Relaxed structures from a DFT study of the aqueous equilibrium [Au(H2O)2]⁺ + SO3²⁻ ⇌ [Au(SO3)(H2O)]⁻ + H2O; ligand, in any protonation state: sulfite

They can include metastable forms and fragments. Learned potentials proposed many of the starting structures.

A dissolved species (1 Au, 2 H, 4 O and 1 S atoms, charge -1, singlet), relaxed in B3LYP-D4 in a continuum of water:
8
pbc="F F F"
Au 0.157 -0.354 0.153
O -0.463 1.179 -2.447
S -0.299 1.542 -1.013
O -1.556 2.134 -0.479
O 0.833 2.493 -0.845
O 0.627 -2.175 1.234
H -0.108 -2.813 1.223
H 0.81 -2.007 2.175

A dissolved species (1 Au, 2 H, 4 O and 1 S atoms, charge -1, singlet), relaxed in B3LYP-D4 in a continuum of water:
8
pbc="F F F"
Au 0.298 0.123 -0.265
O -0.584 -1.939 1.854
S -1.275 -1.01 0.92
O -2.097 -0.027 1.678
O -2.127 -1.772 -0.034
O 1.809 1.168 -1.419
H 1.447 1.948 -1.877
H 2.528 1.509 -0.858

A dissolved species with 12 outer waters (1 Au, 26 H, 16 O and 1 S atoms, charge -1, singlet), relaxed in B3LYP-D4 in a continuum of water:
44
pbc="F F F"
Au 1.779 -1.176 0.78
O 0.514 0.577 -1.387
S 1.361 0.836 -0.165
O 0.559 1.601 0.833
O 2.553 1.633 -0.57
O 1.81 -3.022 1.807
H 1.396 -3.71 1.194
H 1.122 -2.866 2.519
O -0.556 2.73 -2.733
H 0.037 3.421 -2.367
H -0.166 1.912 -2.35
O -1.274 -0.216 2.147
H -0.592 0.41 1.822
H -1.965 0.372 2.535
O 0.653 -4.685 0.129
H 0.057 -5.315 0.563
H 0.067 -4.101 -0.425
O 1.092 -1.641 -2.935
H 0.959 -0.813 -2.416
H 1.993 -1.924 -2.718
O -0.804 -3.067 -1.475
H -0.115 -2.638 -2.035
H -1.277 -2.304 -1.075
O -1.919 -0.584 -0.609
H -1.838 -0.529 0.37
H -1.076 -0.19 -0.928
O -2.922 2.048 -1.381
H -2.15 2.347 -1.916
H -2.711 1.119 -1.151
O -0.112 -2.312 3.534
H -0.802 -2.979 3.672
H -0.563 -1.564 3.068
O -1.81 3.112 0.93
H -0.948 2.647 0.869
H -2.29 2.801 0.126
O 4.962 0.203 -0.663
H 4.75 -0.611 -0.182
H 4.126 0.718 -0.638
O -3.029 1.751 2.965
H -2.651 2.308 2.234
H -3.952 1.598 2.713
O 1.557 4.175 -1.454
H 1.995 3.346 -1.165
H 2.181 4.582 -2.073
